Relaxed surfaces of LuBaSb (I4/mmm)

Miller indices refer to the conventional cell with roughly a = 4.8 Å, c = 17.6 Å. A slab's termination, or an adsorbate's site, needn't be the most stable one. Unless it was free, the lattice is the bulk crystal's, which may come from another functional.

A (001) slab (4 Ba, 4 Lu and 4 Sb atoms, net moment 3.7 μB), relaxed in r2SCAN+rVV10:
12
Lattice="4.8108 0 0 0 4.8108 0 0 0 30.9577" pbc="T T F"
Ba 0 0 7.888
Sb 2.405 2.405 8.972
Lu 2.405 0 11.04
Lu 0 2.405 11.04
Sb 2.405 2.405 13.091
Ba 0 0 14.184
Ba 2.405 2.405 16.773
Sb 0 0 17.867
Lu 2.405 0 19.918
Lu 0 2.405 19.918
Sb 0 0 21.985
Ba 2.405 2.405 23.07

A (112) slab (8 Ba, 8 Lu and 8 Sb atoms, net moment 9.3 μB), relaxed in r2SCAN+rVV10 with the first 12 atoms held:
24
Lattice="6.8035 0 0 0 9.5087 0 0 0 27.0334" pbc="T T F"
Sb 3.402 8.997 11.077
Ba 0 0.497 11.463
Lu 1.701 6.466 11.928
Lu 5.103 6.466 11.928
Ba 3.402 2.926 12.394
Sb 0 3.935 12.78
Sb 0 7.78 14.253
Ba 3.402 8.789 14.64
Lu 1.701 5.249 15.105
Lu 5.103 5.249 15.105
Ba 0 1.709 15.57
Sb 3.402 2.718 15.957
Sb 0 0.591 7.977
Ba 3.402 1.568 8.091
Lu 1.674 7.681 8.825
Lu 5.129 7.681 8.825
Ba 0 4.137 9.153
Sb 3.402 5.122 9.55
Sb 3.402 6.593 17.483
Ba 0 7.579 17.881
Lu 1.674 4.035 18.209
Lu 5.129 4.035 18.209
Ba 3.402 0.639 18.942
Sb 0 1.615 19.056

A (100) slab (10 Ba, 10 Lu and 10 Sb atoms, net moment 9.2 μB), relaxed in r2SCAN+rVV10:
30
Lattice="4.8108 0 0 0 17.7588 0 0 0 25.4215" pbc="T T F"
Ba 0 3.101 7.675
Ba 0 14.658 7.675
Lu 2.405 0 7.922
Lu 2.405 8.879 7.853
Sb 0 6.839 8.01
Sb 0 10.92 8.01
Sb 2.405 2.085 10.248
Sb 2.405 15.673 10.248
Lu 0 0 10.318
Ba 2.405 5.735 10.272
Lu 0 8.879 10.322
Ba 2.405 12.024 10.272
Lu 2.405 0 12.711
Ba 0 3.12 12.711
Sb 0 6.825 12.711
Lu 2.405 8.879 12.711
Sb 0 10.934 12.711
Ba 0 14.638 12.711
Lu 0 0 15.104
Ba 2.405 5.735 15.15
Lu 0 8.879 15.099
Ba 2.405 12.024 15.15
Sb 2.405 2.085 15.173
Sb 2.405 15.673 15.173
Sb 0 6.839 17.412
Sb 0 10.92 17.412
Lu 2.405 0 17.499
Lu 2.405 8.879 17.569
Ba 0 3.101 17.747
Ba 0 14.658 17.747

A (113) slab (14 Ba, 14 Lu and 14 Sb atoms, net moment 12.1 μB), relaxed in r2SCAN+rVV10:
42
Lattice="6.8035 0 0 3.4017 20.4822 0 0 0 25.5462" pbc="T T F"
Sb 6.804 9.473 8.135
Ba 6.804 3.549 8.177
Ba 3.402 10.39 8.342
Lu 1.672 6.988 8.605
Lu 5.132 6.988 8.605
Sb 3.402 4.447 8.834
Sb 6.804 18.709 9.45
Ba 3.402 19.649 9.551
Ba 6.803 12.73 9.669
Lu 5.127 16.226 9.912
Lu 8.48 16.226 9.912
Sb 3.402 13.608 10.191
Ba 3.402 1.597 10.872
Sb 3.402 7.872 11.084
Lu 1.705 5.22 11.414
Lu 5.098 5.22 11.415
Sb 6.803 2.542 11.59
Ba 6.804 8.759 11.616
Sb 3.402 17.165 12.348
Ba 3.402 11.029 12.653
Lu 5.103 14.55 12.773
Lu 8.504 14.55 12.773
Ba 6.804 18.071 12.893
Sb 6.803 11.935 13.198
Ba 3.402 20.341 13.931
Sb 6.803 6.076 13.956
Lu 1.705 3.398 14.132
Lu 5.098 3.398 14.132
Sb 3.402 0.746 14.463
Ba 3.402 7.021 14.674
Sb 6.803 15.492 15.355
Lu 5.078 12.874 15.634
Lu 8.529 12.874 15.634
Ba 3.402 16.37 15.878
Ba 6.803 9.451 15.996
Sb 3.402 10.391 16.096
Sb 3.402 4.171 16.713
Lu 1.672 1.63 16.941
Lu 5.131 1.63 16.941
Ba 6.803 18.71 17.204
Ba 6.803 5.069 17.369
Sb 3.402 19.627 17.411

A (301) slab (14 Ba, 14 Lu and 14 Sb atoms, net moment 11.1 μB), relaxed in r2SCAN+rVV10 with the first 16 atoms held:
42
Lattice="4.8108 0 0 -2.4054 26.7466 0 0 0 26.6486" pbc="T T F"
Lu 0 26.314 11.376
Ba 0 2.694 11.659
Sb 0 6.36 11.99
Lu 2.405 8.411 12.175
Sb 0 10.461 12.36
Ba 0 14.128 12.691
Lu 2.405 17.254 12.974
Ba 0 20.381 13.256
Sb 0 24.047 13.587
Lu 2.405 26.098 13.772
Sb 2.405 1.401 13.957
Ba 2.405 5.068 14.288
Lu 0 8.194 14.571
Ba 2.405 11.321 14.853
Sb 2.405 14.988 15.184
Lu 0 17.038 15.369
Ba 0 14.855 7.809
Lu 2.405 17.766 8.275
Ba 0 20.853 8.252
Sb 0 24.535 8.873
Lu 2.405 26.58 8.916
Sb 2.405 1.859 9.297
Ba 2.405 5.596 9.314
Lu 0 8.623 9.801
Ba 2.405 11.632 9.861
Sb 2.405 15.456 10.395
Lu 0 17.551 10.638
Sb 2.405 19.624 10.75
Ba 2.405 23.232 11.041
Sb 2.405 19.078 15.619
Ba 2.405 22.651 15.828
Lu 0 25.836 16.161
Sb 0 5.986 16.656
Ba 0 2.318 16.946
Lu 2.405 8 17.031
Sb 0 10.044 17.036
Ba 0 13.687 17.694
Lu 2.405 16.783 17.734
Sb 0 23.418 18.146
Ba 0 19.822 18.303
Lu 2.405 25.4 18.605
Sb 2.405 0.616 18.717

A (101) slab (12 Ba, 12 Lu and 12 Sb atoms, net moment 9.3 μB), relaxed in r2SCAN+rVV10 with the first 14 atoms held:
36
Lattice="4.8108 0 0 0 18.3989 0 0 0 29.7302" pbc="T T F"
Ba 2.405 3.654 12.543
Ba 0 12.853 12.543
Lu 0 6.684 13.364
Lu 2.405 15.883 13.364
Ba 0 0.514 14.185
Ba 2.405 9.714 14.185
Sb 0 4.068 15.148
Sb 2.405 13.267 15.148
Lu 2.405 6.055 15.686
Lu 0 15.254 15.686
Sb 0 8.042 16.224
Sb 2.405 17.241 16.224
Ba 2.405 2.396 17.187
Ba 0 11.595 17.187
Ba 0 14.379 7.794
Lu 2.405 17.157 8.823
Lu 0 7.764 8.857
Ba 0 1.775 9.342
Ba 2.405 10.756 9.256
Sb 2.405 14.526 10.522
Sb 0 5.254 10.554
Lu 2.405 7.23 11.097
Lu 0 16.522 11.123
Sb 2.405 0.169 11.574
Sb 0 9.293 11.573
Lu 0 5.407 17.993
Lu 2.405 14.623 17.99
Ba 0 17.575 18.833
Ba 2.405 8.504 19.214
Sb 2.405 12.077 19.663
Sb 0 2.66 19.849
Lu 2.405 4.741 20.319
Lu 0 13.952 20.38
Sb 0 6.579 20.751
Sb 2.405 15.946 20.766
Ba 2.405 0.861 21.872

A (107) slab (10 Ba, 10 Lu and 10 Sb atoms, net moment 6.6 μB), relaxed in r2SCAN+rVV10 with the first 17 atoms held:
30
Lattice="4.8108 0 0 -2.4054 19.0356 0 0 0 30.4959" pbc="T T F"
Sb 2.405 0.941 12.222
Ba 2.405 17.344 12.388
Lu 2.405 4.029 12.921
Ba 0 9.748 13.453
Sb 2.405 7.117 13.62
Lu 0 1.901 14.043
Sb 0 15.721 14.466
Ba 2.405 13.089 14.632
Lu 0 18.809 15.165
Ba 0 5.493 15.697
Sb 2.405 2.861 15.864
Lu 2.405 16.681 16.287
Sb 0 11.465 16.71
Ba 2.405 8.834 16.876
Lu 0 14.553 17.409
Ba 0 1.238 17.941
Sb 0 17.641 18.108
Ba 0 6.921 8.134
Sb 2.405 5.163 10
Ba 0 2.534 10.145
Lu 2.405 8.279 10.758
Lu 0 6.117 11.838
Lu 2.405 12.525 18.503
Sb 0 7.353 18.863
Lu 0 10.361 19.61
Ba 2.405 16.048 20.194
Sb 0 13.427 20.355
Lu 2.405 8.146 20.733
Sb 0 9.234 22.401
Ba 2.405 11.666 22.464

A (314) slab (16 Ba, 16 Lu and 16 Sb atoms, net moment 9.7 μB), relaxed in r2SCAN+rVV10 with the first 18 atoms held:
48
Lattice="9.5087 0 0 2.4339 15.017 0 0 0 27.6635" pbc="T T F"
Ba 4.143 3.952 11.972
Sb 8.997 0.083 12.217
Lu 7.683 5.69 12.27
Sb 6.369 11.297 12.322
Lu 8.9 13.198 12.27
Ba 1.714 7.428 12.568
Ba 5.36 14.543 13.411
Lu 6.466 1.264 13.709
Lu 7.683 8.772 13.709
Sb 10.214 10.674 13.657
Sb 5.152 6.871 13.761
Ba 0.497 3.002 14.007
Ba 4.143 10.117 14.85
Lu 6.466 4.346 15.148
Sb 8.997 6.248 15.096
Lu 7.683 11.855 15.148
Sb 3.935 2.444 15.2
Ba 11.223 13.593 15.446
Sb 7.802 9.531 8.114
Lu 10.333 11.224 8.104
Sb 3.045 13.301 8.096
Ba 6.575 12.636 8.815
Ba 1.623 1.322 9.441
Lu 8.987 6.976 9.365
Lu 10.169 14.403 9.442
Sb 6.463 5.171 9.569
Sb 1.937 8.916 9.601
Ba 5.335 8.295 10.156
Lu 7.669 2.692 10.698
Sb 5.143 0.655 10.779
Sb 0.738 4.475 10.875
Lu 8.874 10.077 10.894
Ba 2.988 11.831 11.247
Sb 7.801 1.816 16.489
Lu 7.717 14.896 16.47
Ba 3.029 5.651 16.609
Lu 6.378 7.433 16.574
Sb 5.15 13.064 16.608
Ba 9.96 9.137 16.947
Ba 1.753 1.319 17.927
Lu 5.246 2.855 17.987
Sb 3.98 8.753 18.001
Lu 6.441 10.557 17.975
Sb 9.03 12.384 17.996
Ba 8.476 4.76 18.439
Ba 3.062 11.877 19.242
Lu 6.576 13.738 19.341
Ba 7.435 0.421 19.736

A (105) slab (8 Ba, 8 Lu and 8 Sb atoms, net moment 4.3 μB), relaxed in r2SCAN+rVV10 with the first 12 atoms held:
24
Lattice="4.8108 0 0 -2.4054 14.9496 0 0 0 29.9825" pbc="T T F"
Lu 2.405 1.404 12.414
Ba 2.405 5.203 13.51
Sb 2.405 11.26 13.615
Lu 2.405 14.418 13.842
Sb 0 2.626 14.07
Ba 0 8.683 14.174
Lu 0 12.483 15.271
Ba 2.405 1.333 16.368
Sb 2.405 7.39 16.472
Lu 2.405 10.548 16.7
Sb 2.405 13.706 16.927
Ba 0 4.813 17.032
Sb 0 4.016 8.092
Ba 2.405 1.601 8.403
Lu 2.405 5.33 9.595
Sb 0 0.154 10.755
Lu 0 3.321 11.019
Sb 0 6.398 11.322
Ba 0 12.511 11.339
Lu 0 8.67 18.084
Ba 0 12.446 19.211
Lu 2.405 6.682 19.482
Sb 2.405 9.868 19.758
Ba 0 8.384 21.921

A (301) slab (14 Ba, 14 Lu and 14 Sb atoms, net moment 12.9 μB), relaxed in r2SCAN+rVV10 with the first 16 atoms held:
42
Lattice="4.8108 0 0 -2.4054 26.7466 0 0 0 26.6973" pbc="T T F"
Ba 2.405 11.754 11.376
Sb 2.405 15.42 11.708
Lu 0 17.471 11.893
Sb 2.405 19.521 12.078
Ba 2.405 23.188 12.409
Lu 0 26.314 12.691
Ba 0 2.694 12.974
Sb 0 6.36 13.305
Lu 2.405 8.411 13.49
Sb 0 10.461 13.675
Ba 0 14.128 14.006
Lu 2.405 17.254 14.288
Ba 0 20.381 14.571
Sb 0 24.047 14.902
Lu 2.405 26.098 15.087
Sb 2.405 1.401 15.272
Ba 0 3.044 8.008
Lu 0 26.691 8.052
Sb 0 6.8 8.621
Lu 2.405 8.852 8.652
Sb 0 10.875 9.011
Ba 0 14.615 9.017
Lu 2.405 17.682 9.54
Ba 0 20.768 9.585
Sb 0 24.454 10.142
Lu 2.405 26.482 10.349
Sb 2.405 1.867 10.46
Ba 2.405 5.501 10.773
Lu 0 8.623 11.11
Ba 2.405 5.048 15.627
Lu 0 8.181 15.87
Ba 2.405 11.313 16.186
Sb 2.405 15.022 16.589
Lu 0 17.159 16.713
Sb 2.405 19.132 16.755
Ba 2.405 22.777 17.397
Lu 0 25.881 17.447
Ba 0 2.193 17.961
Sb 0 5.918 17.972
Lu 2.405 7.935 18.323
Sb 0 9.957 18.366
Ba 0 13.467 18.791

A (101) slab (12 Ba, 12 Lu and 12 Sb atoms, net moment 11.3 μB), relaxed in r2SCAN+rVV10:
36
Lattice="4.8108 0 0 0 18.3989 0 0 0 29.7302" pbc="T T F"
Lu 2.405 18.25 8.074
Ba 0 2.9 8.54
Ba 2.405 12.361 8.769
Sb 0 6.378 9.771
Sb 2.405 15.739 9.784
Lu 2.405 8.303 10.105
Lu 0 17.67 10.322
Sb 0 10.398 10.538
Sb 2.405 1.348 10.767
Ba 2.405 4.812 11.747
Ba 0 14.034 11.777
Lu 0 7.891 12.493
Lu 2.405 17.109 12.594
Ba 2.405 10.957 13.155
Ba 0 1.744 13.39
Sb 0 5.342 14.327
Sb 2.405 14.466 14.434
Lu 2.405 7.357 14.831
Lu 0 16.468 14.899
Sb 0 9.359 15.296
Sb 2.405 0.084 15.403
Ba 2.405 3.681 16.34
Ba 0 12.867 16.575
Lu 0 6.716 17.136
Lu 2.405 15.934 17.237
Ba 0 0.614 17.983
Ba 2.405 9.79 17.953
Sb 0 4.078 18.964
Sb 2.405 13.427 19.192
Lu 2.405 6.155 19.408
Lu 0 15.522 19.625
Sb 0 8.086 19.946
Sb 2.405 17.447 19.959
Ba 0 11.464 20.961
Ba 2.405 2.526 21.19
Lu 0 5.574 21.656

A (102) slab (10 Ba, 10 Lu and 10 Sb atoms, net moment 5.3 μB), relaxed in r2SCAN+rVV10 with the first 15 atoms held:
30
Lattice="4.8108 0 0 0 20.1978 0 0 0 28.8507" pbc="T T F"
Sb 2.405 18.57 11.976
Sb 0 3.705 12.13
Ba 2.405 9.421 12.491
Lu 2.405 5.515 13.111
Lu 2.405 15.614 13.111
Ba 2.405 1.61 13.73
Sb 0 7.326 14.091
Sb 2.405 12.658 14.245
Ba 0 18.374 14.606
Lu 0 4.37 15.225
Lu 0 14.469 15.225
Ba 0 10.563 15.845
Sb 2.405 16.279 16.206
Sb 0 1.414 16.36
Ba 2.405 7.13 16.721
Sb 0 5.961 8.106
Lu 2.405 7.797 8.872
Ba 2.405 3.866 9.397
Sb 0 9.489 10.015
Sb 2.405 15.093 10.159
Lu 0 16.885 10.94
Lu 0 6.619 11.021
Ba 0 12.903 11.164
Lu 2.405 3.246 17.284
Lu 2.405 13.259 17.278
Sb 0 5.062 18.298
Ba 2.405 19.557 18.252
Ba 0 15.753 18.809
Lu 0 2.123 19.399
Ba 2.405 4.676 20.821
